Relaxed structures from a DFT study of W on S's site in free-standing monolayer WSSe (Janus 2H)

They can include metastable forms and reference structures, such as a clean host or a free molecule. Learned potentials proposed many of the starting structures, and made any amorphous part.

A slab (S35Se36W37, charge +2), relaxed in r2SCAN+rVV10:
108
Lattice="19.4011 0 0 -9.7005 16.8018 0 0 0 19" pbc="T T F"
Se 3.329 1.797 7.807
Se 16.073 1.797 7.807
Se 0 1.874 7.77
Se 6.497 1.86 7.921
Se 9.701 1.864 7.937
Se 12.905 1.86 7.921
Se -1.622 4.74 7.854
Se 1.623 4.74 7.853
Se 4.863 4.685 7.923
Se 8.091 4.68 7.946
Se 11.311 4.68 7.946
Se 14.539 4.685 7.923
Se -4.825 15.829 7.932
Se -1.607 15.849 7.943
Se 1.608 15.849 7.943
Se 4.826 15.829 7.931
Se -3.249 7.475 7.973
Se 0 7.5 7.958
Se 3.25 7.475 7.973
Se 6.474 7.487 7.971
Se 9.701 7.489 7.973
Se 12.928 7.487 7.972
Se -4.861 10.274 7.987
Se -1.622 10.263 7.98
Se 1.623 10.263 7.98
Se 4.862 10.274 7.987
Se 8.09 10.285 7.992
Se 11.312 10.285 7.992
Se -3.234 13.049 7.97
Se 0 13.05 7.967
Se 3.234 13.049 7.97
Se -6.484 13.076 7.984
Se 6.485 13.076 7.984
Se 9.701 13.085 7.995
Se -8.116 15.89 7.966
Se 8.117 15.89 7.966
W 1.685 2.802 9.428
W 17.717 2.801 9.428
W 4.85 2.801 9.592
W 8.088 2.803 9.636
W 11.314 2.803 9.636
W 14.552 2.801 9.591
W 0.001 5.588 9.611
W 3.233 5.569 9.632
W 6.469 5.601 9.649
W 12.933 5.601 9.649
W 16.17 5.569 9.632
W -6.454 16.799 9.601
W -3.227 16.799 9.629
W 0.001 16.8 9.641
W 3.228 16.799 9.629
W 6.455 16.8 9.601
W 0 0.168 9.669
W 9.701 5.608 9.656
W -1.619 8.385 9.673
W 1.62 8.385 9.673
W 4.857 8.399 9.681
W 8.086 8.408 9.681
W 11.316 8.408 9.681
W 14.546 8.399 9.681
W -6.473 11.213 9.691
W -3.236 11.194 9.682
W 0.001 11.189 9.676
W 3.237 11.194 9.682
W 6.474 11.213 9.69
W 9.701 11.219 9.697
W -8.094 14.037 9.683
W -4.848 13.998 9.665
W -1.615 13.994 9.661
W 1.616 13.994 9.66
W 4.849 13.998 9.665
W 8.095 14.037 9.683
S 3.192 1.865 11.08
S 6.453 1.872 11.147
S 12.949 1.872 11.147
S 16.209 1.865 11.08
S 9.701 1.868 11.169
W 0.001 2.518 11.23
S -1.545 4.566 11.177
S 1.547 4.566 11.176
S 4.85 4.641 11.156
S 14.552 4.641 11.156
S 8.084 4.662 11.177
S 11.319 4.662 11.177
S -3.232 7.425 11.19
S 0.001 7.432 11.183
S 3.233 7.425 11.19
S 6.47 7.454 11.203
S 9.701 7.463 11.206
S 12.932 7.454 11.203
S -4.854 10.266 11.216
S -1.617 10.251 11.207
S 1.618 10.251 11.207
S 4.855 10.266 11.215
S 8.086 10.274 11.222
S 11.316 10.274 11.222
S -6.471 13.097 11.211
S -3.231 13.071 11.201
S 0.001 13.066 11.197
S 3.232 13.071 11.2
S 6.472 13.097 11.21
S 9.701 13.103 11.223
S -4.849 15.885 11.159
S -1.617 15.875 11.175
S 1.618 15.875 11.175
S 4.85 15.885 11.159
S -8.087 15.97 11.174
S 8.088 15.97 11.174

A slab (S35Se36W37, charge +2), relaxed in r2SCAN+rVV10:
108
Lattice="19.4011 0 0 -9.7005 16.8018 0 0 0 19" pbc="T T F"
Se 0 1.866 7.786
Se 3.271 1.835 7.877
Se 16.132 1.837 7.879
Se 6.479 1.867 7.915
Se 9.701 1.869 7.919
Se 12.924 1.867 7.915
Se -1.609 4.711 7.879
Se 1.61 4.713 7.877
Se 4.853 4.667 7.914
Se 8.086 4.668 7.92
Se 11.317 4.668 7.92
Se 14.55 4.667 7.916
Se -3.24 7.474 7.916
Se 0 7.511 7.9
Se 3.241 7.475 7.914
Se 6.471 7.466 7.919
Se 9.701 7.466 7.92
Se 12.932 7.466 7.92
Se -4.853 10.265 7.92
Se -1.62 10.276 7.916
Se 1.62 10.276 7.915
Se 4.853 10.265 7.918
Se 8.086 10.264 7.919
Se 11.317 10.264 7.92
Se -6.463 13.056 7.916
Se -3.227 13.059 7.916
Se 0 13.067 7.916
Se 3.227 13.059 7.914
Se 6.463 13.056 7.914
Se 9.701 13.065 7.915
Se -4.811 15.844 7.901
Se 4.812 15.845 7.9
Se 8.04 15.85 7.877
Se -8.04 15.85 7.879
Se -1.607 15.865 7.915
Se 1.607 15.865 7.915
W 0 0.015 9.549
W 1.605 2.792 9.547
W 9.701 0.001 9.619
W -1.601 2.79 9.552
W 4.848 2.797 9.607
W 8.086 2.802 9.62
W 11.317 2.801 9.62
W 14.554 2.796 9.608
W -3.229 5.598 9.609
W 0.001 5.633 9.584
W 3.231 5.598 9.607
W 6.466 5.598 9.618
W 9.701 5.601 9.621
W 12.936 5.598 9.619
W -1.62 8.407 9.613
W 1.621 8.407 9.612
W 4.854 8.399 9.619
W 8.086 8.398 9.621
W 11.316 8.398 9.622
W 14.548 8.399 9.621
W -3.236 11.198 9.62
W 0 11.202 9.617
W 3.236 11.198 9.619
W 6.469 11.197 9.619
W 9.701 11.201 9.619
W 12.932 11.198 9.621
W -8.083 14.004 9.608
W -4.845 13.993 9.613
W -1.615 13.999 9.617
W 1.616 13.999 9.616
W 4.846 13.993 9.612
W 8.083 14.004 9.607
W -6.438 16.784 9.584
W -3.225 16.8 9.613
W 3.226 16.8 9.612
W 6.438 16.784 9.583
S 3.206 1.843 11.117
S 16.195 1.842 11.117
S 6.462 1.866 11.144
S 12.94 1.865 11.144
S -1.582 4.653 11.118
S 1.584 4.654 11.116
S 4.845 4.663 11.143
S 14.557 4.662 11.144
S -3.231 7.461 11.145
S 0.001 7.478 11.135
S 3.232 7.461 11.143
S -1.617 10.268 11.149
S 1.618 10.268 11.148
S -6.47 13.071 11.145
S -3.232 13.065 11.149
S 0.001 13.067 11.149
S 3.233 13.065 11.148
S 6.47 13.071 11.143
S 9.7 13.074 11.143
S -8.078 15.903 11.118
S -4.84 15.861 11.135
S -1.614 15.867 11.149
S 1.615 15.867 11.148
S 4.841 15.861 11.134
S 8.078 15.902 11.116
W 0.006 1.865 11.214
S 9.701 1.868 11.152
S 8.083 4.667 11.151
S 11.319 4.667 11.152
S 6.468 7.464 11.151
S 9.701 7.466 11.154
S 12.934 7.464 11.152
S -4.852 10.265 11.152
S 4.853 10.265 11.151
S 8.086 10.267 11.151
S 11.315 10.267 11.152

A slab (S35Se36W37, charge +2, net moment 2 μB), relaxed in r2SCAN+rVV10:
108
Lattice="19.4011 0 0 -9.7005 16.8018 0 0 0 19" pbc="T T F"
Se 0.005 1.864 7.702
Se 3.291 1.844 7.782
Se 1.61 4.751 7.756
Se -8.036 15.829 7.782
Se 8.007 15.832 7.755
Se 6.477 1.88 7.888
Se 9.709 1.874 7.903
Se 12.943 1.876 7.895
Se 16.186 1.885 7.854
Se -1.623 4.642 7.854
Se 4.867 4.666 7.858
Se 8.096 4.666 7.898
Se 11.325 4.667 7.908
Se 14.552 4.666 7.901
Se -3.237 7.455 7.895
Se -0.015 7.494 7.861
Se 3.243 7.484 7.862
Se 6.477 7.466 7.884
Se 9.71 7.462 7.901
Se 12.938 7.46 7.908
Se -4.852 10.257 7.903
Se -1.626 10.271 7.887
Se 1.613 10.278 7.872
Se 4.852 10.266 7.876
Se 8.09 10.259 7.884
Se 11.324 10.257 7.898
Se -6.473 13.052 7.888
Se -3.233 13.059 7.89
Se -0.005 13.071 7.885
Se 3.223 13.066 7.872
Se 6.457 13.051 7.862
Se 9.71 13.054 7.857
Se -4.812 15.846 7.854
Se -1.609 15.872 7.89
Se 1.609 15.875 7.887
Se 4.82 15.868 7.861
W 1.623 2.813 9.381
W 9.692 16.789 9.381
W 16.179 0.004 9.523
W -1.516 2.741 9.531
W 0.002 5.589 9.523
W 3.228 5.585 9.532
W 8.094 14.013 9.532
W -6.457 16.796 9.509
W 6.46 0.005 9.579
W 9.701 0.004 9.596
W 12.934 0.004 9.583
W 4.822 2.809 9.557
W 8.083 2.803 9.6
W 11.329 2.799 9.605
W 14.584 2.796 9.588
W -3.213 5.574 9.588
W 6.464 5.598 9.584
W 9.705 5.6 9.605
W 12.94 5.597 9.608
W -4.844 8.391 9.605
W -1.621 8.399 9.583
W 1.616 8.403 9.562
W 4.853 8.399 9.576
W 8.087 8.399 9.591
W 11.321 8.397 9.605
W -3.236 11.199 9.595
W -0.001 11.2 9.582
W 3.234 11.201 9.574
W 6.47 11.2 9.575
W 9.702 11.205 9.583
W 12.931 11.2 9.6
W -4.858 14.005 9.579
W -1.62 14.003 9.588
W 1.617 14.003 9.582
W 4.848 14.001 9.561
W 11.296 14.02 9.556
S 1.58 4.609 11.02
S 8.116 15.928 11.02
S 3.101 1.821 11.093
S 16.265 1.847 11.074
S 6.433 1.877 11.105
S 9.703 1.867 11.131
S 12.962 1.861 11.123
S -1.551 4.593 11.074
S 4.825 4.665 11.091
S 8.075 4.669 11.128
S 11.324 4.665 11.139
S 14.576 4.652 11.126
S -3.215 7.447 11.122
S 0.007 7.442 11.081
S 3.224 7.444 11.084
S 6.461 7.467 11.114
S 9.699 7.468 11.133
S 12.939 7.463 11.138
S -4.849 10.266 11.13
S -1.613 10.263 11.118
S 1.619 10.262 11.105
S 4.851 10.267 11.106
S 8.082 10.273 11.114
S 11.311 10.275 11.128
S -6.493 13.092 11.105
S -3.243 13.075 11.117
S 0.002 13.067 11.115
S 3.24 13.069 11.105
S 6.483 13.088 11.084
S 9.69 13.09 11.09
S -4.867 15.877 11.09
S -1.628 15.873 11.117
S 1.622 15.867 11.118
S 4.876 15.875 11.081
S -8.111 16.005 11.093
W 0.577 1.532 11.298

A slab (S35Se36W37, net moment 2 μB), relaxed in r2SCAN+rVV10:
108
Lattice="19.4011 0 0 -9.7005 16.8018 0 0 0 19" pbc="T T F"
Se 0.015 1.857 7.719
Se 16.116 1.827 7.761
Se 3.251 1.856 7.805
Se -1.609 4.729 7.761
Se 1.633 4.693 7.79
Se 4.861 4.666 7.846
Se 14.555 4.664 7.847
Se 0.005 7.506 7.822
Se 3.244 7.477 7.84
Se 1.617 10.28 7.848
Se 3.222 13.061 7.848
Se 6.464 13.053 7.84
Se 9.706 13.058 7.847
Se 4.818 15.843 7.822
Se 8.069 15.841 7.792
Se -8.068 15.858 7.806
Se 6.468 1.867 7.863
Se 9.697 1.868 7.87
Se 12.923 1.867 7.853
Se 8.091 4.664 7.869
Se 11.322 4.664 7.87
Se -3.24 7.474 7.854
Se 6.476 7.465 7.86
Se 9.708 7.463 7.872
Se 12.938 7.464 7.871
Se -4.853 10.268 7.871
Se -1.624 10.279 7.856
Se 4.853 10.266 7.853
Se 8.09 10.261 7.861
Se 11.323 10.262 7.87
Se -6.468 13.066 7.864
Se -3.238 13.069 7.866
Se -0.008 13.072 7.859
Se -4.845 15.864 7.854
Se -1.621 15.87 7.865
Se 1.602 15.867 7.855
W -1.603 2.79 9.386
W 3.221 0.006 9.523
W 19.382 0.028 9.472
W 1.584 2.803 9.47
W 4.833 2.801 9.541
W 14.572 2.786 9.527
W -3.21 5.587 9.528
W 0.018 5.617 9.489
W 3.235 5.602 9.526
W -1.613 8.404 9.542
W 1.622 8.408 9.537
W 3.233 11.2 9.55
W 4.846 13.992 9.537
W 8.082 13.999 9.527
W 11.307 14.014 9.542
W 3.232 16.795 9.542
W 6.46 16.776 9.49
W 6.461 0.002 9.56
W 9.697 -0.001 9.564
W 8.079 2.799 9.568
W 11.322 2.796 9.565
W 6.467 5.599 9.557
W 9.706 5.597 9.57
W 12.947 5.592 9.562
W -4.845 8.397 9.566
W 4.852 8.4 9.551
W 8.087 8.398 9.563
W 11.323 8.397 9.57
W -6.469 11.204 9.569
W -3.235 11.203 9.564
W -0.001 11.203 9.553
W 6.468 11.2 9.551
W 9.702 11.201 9.558
W -4.856 14.004 9.56
W -1.621 14.003 9.563
W 1.614 14 9.553
S 16.261 1.828 11.009
S 3.159 1.87 11.047
S -1.534 4.601 11.01
S 1.59 4.639 11.03
S -8.125 15.931 11.048
S 8.093 15.905 11.031
S 6.443 1.87 11.086
S 9.701 1.864 11.095
S 12.962 1.859 11.074
S 14.585 4.646 11.068
S 4.835 4.665 11.072
S 8.08 4.666 11.095
S 11.33 4.661 11.096
S -3.213 7.445 11.075
S 0.009 7.459 11.052
S 3.228 7.459 11.069
S 6.463 7.466 11.087
S 9.702 7.465 11.098
S 12.945 7.457 11.096
S -4.848 10.267 11.096
S -1.613 10.262 11.084
S 1.618 10.265 11.078
S 4.85 10.267 11.081
S 8.083 10.271 11.088
S 11.316 10.27 11.096
S -6.482 13.086 11.088
S -3.239 13.071 11.093
S 0 13.067 11.087
S 3.236 13.067 11.078
S 6.47 13.076 11.07
S 9.694 13.081 11.073
S -4.872 15.88 11.076
S -1.623 15.87 11.093
S 1.622 15.866 11.084
S 4.86 15.864 11.052
W -0.176 1.97 11.281

A slab (S35Se36W37), relaxed in r2SCAN+rVV10:
108
Lattice="19.4011 0 0 -9.7005 16.8018 0 0 0 19" pbc="T T F"
Se 1.625 4.838 7.763
Se 7.956 15.783 7.769
Se 0.064 1.829 7.9
Se 4.876 4.665 7.931
Se -0.023 7.521 7.92
Se 3.249 7.531 7.899
Se 6.488 7.463 7.932
Se 8.096 10.246 7.931
Se 1.593 10.303 7.923
Se 4.841 10.276 7.911
Se 6.426 13.027 7.898
Se 9.715 13.036 7.929
Se 3.196 13.078 7.924
Se -8.039 15.827 7.939
Se 4.801 15.866 7.923
Se 3.261 1.841 7.956
Se 6.464 1.878 7.998
Se 9.711 1.873 7.995
Se 12.962 1.874 7.986
Se 16.23 1.867 7.976
Se -1.583 4.614 7.979
Se 14.593 4.643 8.004
Se 8.111 4.656 7.975
Se 11.351 4.654 7.996
Se -3.224 7.439 7.983
Se 9.731 7.446 7.969
Se 12.961 7.439 7.995
Se -4.848 10.25 7.991
Se 11.34 10.241 7.971
Se -1.641 10.286 7.965
Se -6.471 13.05 7.992
Se -3.256 13.076 7.993
Se -0.033 13.091 7.962
Se -4.855 15.868 7.995
Se -1.638 15.886 7.996
Se 1.591 15.884 7.967
W 1.669 3.045 9.512
W 9.56 16.624 9.503
W 0.054 5.646 9.597
W 6.476 5.609 9.643
W 3.241 5.663 9.581
W 1.618 8.436 9.609
W 4.859 8.423 9.614
W 8.094 8.392 9.641
W -0.011 11.217 9.65
W 3.223 11.211 9.618
W 6.456 11.186 9.613
W 9.698 11.181 9.641
W 4.828 13.987 9.61
W 8.041 13.966 9.58
W 6.464 16.743 9.598
W 6.445 0.011 9.7
W 9.693 0.006 9.687
W -1.474 2.714 9.678
W 4.832 2.832 9.666
W 8.089 2.805 9.689
W 11.341 2.792 9.693
W 14.605 2.768 9.684
W -3.179 5.571 9.683
W 9.719 5.592 9.679
W 12.968 5.579 9.698
W -4.83 8.381 9.69
W -1.615 8.416 9.659
W 11.333 8.383 9.678
W -3.241 11.204 9.684
W 12.934 11.184 9.686
W -4.868 14.007 9.697
W -1.634 14.011 9.683
W 1.6 14.006 9.651
W 11.288 13.985 9.663
W -6.468 16.777 9.697
W 3.226 16.794 9.661
W 0.675 1.492 11.11
S 1.646 4.785 11.141
S 3.24 7.507 11.135
S 4.843 10.276 11.148
S 6.444 13.048 11.135
S 8.02 15.795 11.133
S 12.972 1.844 11.21
S 16.28 1.787 11.175
S 3.132 1.893 11.188
S 6.443 1.894 11.212
S 9.709 1.869 11.219
S -1.49 4.613 11.17
S 14.609 4.634 11.218
S 4.83 4.723 11.155
S 8.08 4.682 11.2
S 11.337 4.658 11.22
S -3.194 7.447 11.208
S 0.023 7.492 11.153
S 6.462 7.481 11.161
S 9.7 7.465 11.196
S 12.951 7.452 11.219
S -4.846 10.254 11.217
S -1.609 10.276 11.195
S 1.62 10.281 11.159
S 8.07 10.261 11.16
S 11.303 10.257 11.198
S 9.644 13.048 11.152
S -6.497 13.061 11.209
S -3.244 13.069 11.218
S -0.003 13.072 11.193
S 3.229 13.064 11.159
S 4.851 15.84 11.153
S -8.161 15.902 11.2
S -4.861 15.867 11.237
S -1.627 15.877 11.219
S 1.616 15.86 11.197

A slab (S35Se36W37, net moment 4 μB), relaxed in r2SCAN+rVV10:
108
Lattice="19.4011 0 0 -9.7005 16.8018 0 0 0 19" pbc="T T F"
Se -0.003 1.865 7.683
Se 3.238 1.87 7.72
Se 16.133 1.854 7.691
Se -1.622 4.725 7.667
Se 1.623 4.656 7.726
Se 14.538 4.67 7.74
Se -3.241 7.483 7.745
Se 0.008 7.485 7.741
Se -8.056 15.845 7.692
Se -4.834 15.864 7.746
Se 4.844 15.861 7.75
Se 8.085 15.856 7.717
Se 6.467 1.87 7.764
Se 9.698 1.868 7.771
Se 12.926 1.869 7.76
Se 4.848 4.666 7.765
Se 8.079 4.666 7.774
Se 11.309 4.666 7.767
Se 3.236 7.463 7.763
Se 6.464 7.464 7.775
Se 9.695 7.465 7.772
Se 12.928 7.47 7.76
Se -4.85 10.27 7.758
Se -1.613 10.275 7.754
Se 1.623 10.272 7.763
Se 4.852 10.264 7.773
Se 8.08 10.263 7.77
Se 11.315 10.264 7.763
Se -6.461 13.059 7.75
Se -3.226 13.067 7.755
Se 0.005 13.07 7.764
Se 3.236 13.066 7.767
Se 6.468 13.063 7.761
Se 9.698 13.059 7.75
Se -1.61 15.87 7.763
Se 1.617 15.869 7.765
W -1.629 2.842 9.337
W 0.047 0.005 9.38
W 16.178 0.006 9.419
W 1.591 2.76 9.401
W 14.557 2.806 9.438
W -3.232 5.601 9.424
W -0.013 5.593 9.412
W -1.616 8.403 9.444
W -8.082 14.006 9.435
W -4.848 14 9.448
W 8.09 14.004 9.446
W -6.481 16.798 9.42
W 6.468 0 9.456
W 9.702 0 9.466
W 12.94 0.002 9.457
W 4.835 2.793 9.453
W 8.078 2.799 9.47
W 11.318 2.8 9.466
W 3.222 5.59 9.453
W 6.461 5.596 9.47
W 9.698 5.599 9.47
W 12.934 5.602 9.455
W -4.851 8.403 9.454
W 1.619 8.399 9.456
W 4.846 8.396 9.47
W 8.081 8.399 9.472
W 11.316 8.401 9.464
W -6.467 11.201 9.457
W -3.231 11.202 9.455
W 0.001 11.201 9.459
W 3.235 11.201 9.467
W 6.468 11.203 9.468
W 9.702 11.201 9.46
W -1.615 14.002 9.459
W 1.62 14.003 9.464
W 4.857 14.003 9.459
S 16.247 1.871 10.945
S -1.594 4.637 10.94
S 1.568 4.606 10.943
S 8.131 15.93 10.948
S 3.172 1.849 10.956
S 6.45 1.862 10.99
S 9.701 1.866 10.997
S 12.954 1.871 10.984
S 4.832 4.656 10.989
S 8.079 4.664 11.001
S 11.323 4.668 10.994
S 14.564 4.668 10.969
S -0.004 7.449 10.964
S -3.227 7.457 10.97
S 3.22 7.452 10.991
S 6.462 7.463 11.001
S 9.702 7.467 10.999
S 12.939 7.467 10.988
S -4.848 10.269 10.985
S -1.616 10.263 10.983
S 1.614 10.264 10.99
S 4.85 10.267 10.998
S 8.086 10.271 10.996
S 11.32 10.271 10.991
S -6.47 13.078 10.977
S -3.236 13.069 10.985
S 0 13.068 10.99
S 3.239 13.072 10.993
S 6.479 13.082 10.989
S 9.706 13.079 10.977
S -8.09 15.9 10.957
S -4.866 15.873 10.968
S -1.619 15.867 10.99
S 1.625 15.871 10.992
S 4.873 15.88 10.973
W -0.299 1.817 11.333

A slab (S35Se36W37, charge +1, net moment 1 μB), relaxed in r2SCAN+rVV10:
108
Lattice="19.4011 0 0 -9.7005 16.8018 0 0 0 19" pbc="T T F"
Se 0.001 1.869 7.716
Se 3.307 1.809 7.776
Se 16.094 1.809 7.776
Se -1.628 4.733 7.793
Se 1.628 4.733 7.794
Se 6.487 1.862 7.887
Se 9.701 1.866 7.904
Se 12.915 1.862 7.887
Se 4.858 4.678 7.883
Se 8.088 4.674 7.912
Se 11.314 4.674 7.911
Se 14.544 4.678 7.883
Se -3.25 7.472 7.912
Se 0.001 7.515 7.878
Se 3.251 7.472 7.913
Se 6.473 7.477 7.925
Se 9.701 7.477 7.93
Se 12.929 7.477 7.925
Se -4.86 10.271 7.931
Se -1.624 10.274 7.917
Se 1.625 10.274 7.917
Se 4.861 10.271 7.931
Se 8.089 10.275 7.937
Se 11.314 10.275 7.937
Se -6.48 13.072 7.924
Se -3.234 13.057 7.917
Se 0.001 13.061 7.915
Se 3.236 13.057 7.917
Se 6.482 13.072 7.924
Se 9.701 13.072 7.928
Se -4.833 15.839 7.885
Se 4.834 15.839 7.885
Se -8.109 15.877 7.888
Se -1.61 15.858 7.902
Se 1.611 15.858 7.902
Se 8.111 15.878 7.888
W 1.633 2.804 9.39
W 17.769 2.804 9.389
W 0 5.606 9.524
W -6.472 16.795 9.549
W 6.473 16.796 9.549
W 0.001 0.133 9.574
W 4.838 2.798 9.555
W 8.083 2.8 9.602
W 11.319 2.8 9.602
W 14.564 2.798 9.554
W 3.221 5.572 9.577
W 6.463 5.597 9.608
W 9.701 5.603 9.617
W 12.939 5.598 9.608
W 16.18 5.572 9.577
W -1.619 8.394 9.603
W 1.62 8.394 9.603
W 4.853 8.398 9.626
W 8.085 8.403 9.632
W 11.317 8.403 9.632
W 14.549 8.398 9.625
W -6.472 11.21 9.632
W -3.236 11.198 9.623
W 0.001 11.195 9.616
W 3.237 11.198 9.623
W 6.474 11.211 9.632
W 9.701 11.211 9.636
W -8.097 14.029 9.615
W -4.852 14 9.61
W -1.617 13.998 9.611
W 1.618 13.998 9.611
W 4.854 14 9.61
W 8.098 14.029 9.615
W -3.234 16.799 9.588
W 0.001 16.8 9.603
W 3.235 16.799 9.588
S 3.16 1.862 11.031
S 16.243 1.863 11.031
S 6.441 1.869 11.11
S 9.701 1.866 11.132
S 12.961 1.869 11.11
S -1.517 4.57 11.097
S 1.517 4.57 11.097
S 4.832 4.642 11.111
S 14.57 4.642 11.111
S 8.078 4.661 11.139
S 11.324 4.661 11.138
S -3.222 7.431 11.128
S 0 7.441 11.105
S 3.223 7.431 11.129
S -1.616 10.255 11.144
S 1.617 10.255 11.144
S -6.477 13.095 11.149
S -3.235 13.072 11.146
S 0.001 13.066 11.142
S 3.236 13.072 11.146
S 6.478 13.095 11.15
S -4.865 15.883 11.11
S -1.622 15.873 11.131
S 1.623 15.873 11.131
S 4.866 15.883 11.11
S -8.111 15.959 11.108
S 8.112 15.959 11.108
S 6.464 7.456 11.153
S 9.701 7.463 11.159
S 12.938 7.456 11.153
S -4.851 10.267 11.157
S 4.852 10.267 11.157
S 8.085 10.273 11.165
S 11.318 10.273 11.165
S 9.701 13.097 11.156
W 0 2.459 11.284

A slab (S35Se36W37, charge +1, net moment 1 μB), relaxed in r2SCAN+rVV10:
108
Lattice="19.4011 0 0 -9.7005 16.8018 0 0 0 19" pbc="T T F"
Se -0.004 1.864 7.716
Se 16.104 1.843 7.794
Se -1.605 4.758 7.777
Se -7.998 15.832 7.776
Se 8.031 15.824 7.793
Se 3.212 1.884 7.888
Se 6.456 1.876 7.924
Se 9.691 1.873 7.931
Se 12.921 1.878 7.913
Se 1.621 4.639 7.888
Se 4.846 4.664 7.929
Se 8.075 4.666 7.937
Se 11.306 4.665 7.925
Se 14.537 4.667 7.883
Se -3.24 7.485 7.888
Se 0.016 7.495 7.885
Se 3.236 7.452 7.925
Se 6.462 7.459 7.937
Se 9.691 7.461 7.93
Se 12.925 7.466 7.912
Se -4.85 10.267 7.905
Se -1.612 10.278 7.903
Se 1.626 10.271 7.917
Se 4.851 10.256 7.931
Se 8.077 10.257 7.925
Se 11.312 10.26 7.912
Se 6.47 13.05 7.913
Se -6.454 13.052 7.887
Se -3.222 13.066 7.902
Se 0.005 13.07 7.915
Se 3.231 13.057 7.917
Se 9.694 13.055 7.883
Se 4.808 15.843 7.878
Se -4.817 15.867 7.885
Se -1.609 15.874 7.917
Se 1.606 15.871 7.917
W 17.773 2.811 9.391
W 9.704 16.785 9.389
W 3.235 0.007 9.549
W 0.007 5.598 9.549
W 6.461 16.798 9.524
W 6.466 0.002 9.61
W 9.7 0.003 9.624
W 12.937 0.004 9.603
W 1.5 2.732 9.573
W 4.818 2.797 9.615
W 8.072 2.799 9.632
W 11.318 2.802 9.626
W 14.581 2.803 9.577
W -3.226 5.59 9.555
W 3.215 5.574 9.616
W 6.457 5.594 9.636
W 9.697 5.598 9.632
W 12.938 5.597 9.609
W -4.85 8.399 9.602
W -1.615 8.4 9.589
W 1.618 8.398 9.611
W 4.844 8.39 9.632
W 8.081 8.398 9.632
W 11.314 8.399 9.618
W -6.468 11.202 9.602
W -3.233 11.201 9.603
W 0.002 11.201 9.611
W 3.236 11.198 9.624
W 6.47 11.2 9.626
W 9.7 11.205 9.608
W -8.089 14.012 9.554
W -4.85 14.003 9.588
W -1.615 14.003 9.611
W 1.621 14.003 9.616
W 4.856 14.001 9.603
W 8.102 14.025 9.577
S -1.577 4.604 11.032
S -8.118 15.934 11.031
S 3.14 1.844 11.108
S 16.3 1.827 11.097
S 6.437 1.861 11.15
S 12.97 1.874 11.129
S 1.551 4.597 11.108
S 14.581 4.662 11.111
S -3.223 7.443 11.11
S -0.006 7.446 11.11
S 3.214 7.444 11.15
S 12.942 7.464 11.139
S -4.85 10.267 11.132
S -1.619 10.259 11.132
S 1.613 10.263 11.146
S 11.319 10.275 11.139
S -6.483 13.089 11.11
S -3.241 13.069 11.131
S 0.001 13.068 11.143
S 3.244 13.074 11.144
S 6.493 13.095 11.129
S 9.712 13.096 11.111
S -4.872 15.873 11.11
S -1.622 15.867 11.146
S 1.627 15.873 11.144
S 4.872 15.88 11.106
S 8.117 16.002 11.097
S 9.699 1.867 11.157
S 4.824 4.651 11.156
S 8.078 4.663 11.165
S 11.328 4.668 11.154
S 6.461 7.463 11.165
S 9.703 7.468 11.159
S 4.851 10.266 11.157
S 8.091 10.276 11.154
W -0.512 1.568 11.284

A slab (S35Se36W37, charge +1, net moment 3 μB), relaxed in r2SCAN+rVV10:
108
Lattice="19.4011 0 0 -9.7005 16.8018 0 0 0 19" pbc="T T F"
Se -0.006 1.863 7.736
Se -1.612 4.75 7.715
Se -8.01 15.831 7.715
Se 3.216 1.884 7.812
Se 6.459 1.875 7.842
Se 12.925 1.875 7.846
Se 16.128 1.85 7.793
Se 1.623 4.643 7.811
Se 4.843 4.662 7.849
Se 11.303 4.664 7.841
Se 14.533 4.664 7.81
Se -3.241 7.491 7.8
Se 0.017 7.493 7.807
Se 3.237 7.455 7.842
Se 9.688 7.46 7.84
Se 12.924 7.466 7.82
Se -4.847 10.269 7.811
Se -1.606 10.281 7.813
Se 1.631 10.275 7.835
Se 4.852 10.259 7.85
Se 8.074 10.256 7.84
Se 11.312 10.259 7.82
Se -6.45 13.049 7.801
Se -3.216 13.07 7.813
Se 0.015 13.076 7.833
Se 3.243 13.069 7.848
Se 6.47 13.056 7.846
Se 9.69 13.054 7.81
Se 8.049 15.842 7.793
Se -4.819 15.869 7.807
Se -1.603 15.876 7.835
Se 1.623 15.876 7.848
Se 4.841 15.863 7.842
Se 9.694 1.872 7.85
Se 8.072 4.665 7.852
Se 6.459 7.458 7.851
W -1.628 2.865 9.399
W -9.65 16.758 9.399
W 6.47 0.001 9.529
W 9.703 0.004 9.545
W 12.942 0.009 9.547
W 16.17 0.001 9.521
W 1.549 2.761 9.497
W 4.825 2.792 9.538
W 8.073 2.799 9.549
W 11.314 2.805 9.548
W 14.555 2.815 9.527
W -3.23 5.609 9.481
W -0.015 5.599 9.48
W 3.214 5.582 9.538
W 9.694 5.599 9.545
W 12.931 5.604 9.524
W -4.852 8.405 9.511
W -1.616 8.409 9.503
W 1.62 8.402 9.529
W 4.844 8.391 9.549
W 8.08 8.395 9.545
W 11.314 8.398 9.526
W -6.464 11.197 9.511
W -3.229 11.203 9.512
W 0.005 11.204 9.526
W 3.239 11.201 9.545
W 6.469 11.195 9.547
W 9.702 11.197 9.524
W -8.074 13.999 9.482
W -4.842 13.998 9.503
W -1.611 14.004 9.526
W 1.625 14.006 9.543
W 4.863 14.003 9.547
W 8.098 13.997 9.527
W -6.475 16.789 9.48
W 6.456 5.594 9.552
S 3.151 1.839 11.026
S 1.552 4.609 11.026
S -1.604 4.672 10.999
S 14.565 4.687 11.039
S -3.229 7.465 11.029
S -0.008 7.457 11.031
S -4.847 10.269 11.041
S -1.618 10.265 11.045
S -6.466 13.073 11.029
S -3.236 13.067 11.045
S 9.726 13.07 11.039
S -8.072 15.876 10.999
S -4.863 15.866 11.031
S 6.445 1.859 11.069
S 9.696 1.869 11.078
S 12.947 1.883 11.07
S 16.244 1.869 11.066
S 4.826 4.653 11.075
S 8.077 4.665 11.08
S 11.322 4.676 11.07
S 3.216 7.451 11.069
S 6.462 7.462 11.08
S 9.704 7.469 11.07
S 12.939 7.472 11.05
S 1.613 10.266 11.063
S 4.85 10.262 11.078
S 8.094 10.267 11.07
S 11.324 10.269 11.05
S 0 13.068 11.062
S 3.242 13.07 11.075
S 6.487 13.071 11.07
S -1.62 15.865 11.064
S 1.623 15.874 11.075
S 4.864 15.876 11.069
S 8.124 15.933 11.065
W -0.619 1.508 11.285
